Relaxed structures: Fm-3m Ni(100) on Fd-3m Ge(100)

5 cells of Ni(100) on 2 of Ge(100), with [031] along [001]; the film is strained by +3.1% and +3.1% in the plane and −3.5% along its normal. The learned potential PET-MAD placed the film on the substrate, for up to three pairs of terminations. DFT then relaxed up to 6 Å on each side of the interface, with the rest of the substrate held and the rest of the film rigid, and the same atoms of each slab alone.

The strained slab of Fm-3m Ni(100) alone (Ni35), relaxed in r2SCAN+rVV10:
35
Lattice="4.0008 4.0008 0 -4.0008 4.0008 0 0 0 24" pbc="T T F"
Ni -0.021 1.99 7.048
Ni -2.422 2.791 7.048
Ni 3.179 3.591 7.048
Ni 0.779 4.391 7.048
Ni -1.622 5.191 7.048
Ni 1.579 2.791 8.643
Ni -0.821 3.591 8.643
Ni -3.222 4.391 8.643
Ni 2.379 5.191 8.643
Ni -0.021 5.991 8.643
Ni -0.021 1.99 10.333
Ni -2.422 2.791 10.333
Ni 3.179 3.591 10.333
Ni 0.779 4.391 10.333
Ni -1.622 5.191 10.333
Ni 1.579 2.791 12
Ni -0.821 3.591 12
Ni -3.222 4.391 12
Ni 2.379 5.191 12
Ni -0.021 5.991 12
Ni -0.021 1.99 13.674
Ni -2.422 2.791 13.674
Ni 3.179 3.591 13.674
Ni 0.779 4.391 13.674
Ni -1.622 5.191 13.674
Ni 1.579 2.791 15.349
Ni -0.821 3.591 15.349
Ni -3.222 4.391 15.349
Ni 2.379 5.191 15.349
Ni -0.021 5.991 15.349
Ni -0.021 1.99 17.023
Ni -2.422 2.791 17.023
Ni 3.179 3.591 17.023
Ni 0.779 4.391 17.023
Ni -1.622 5.191 17.023
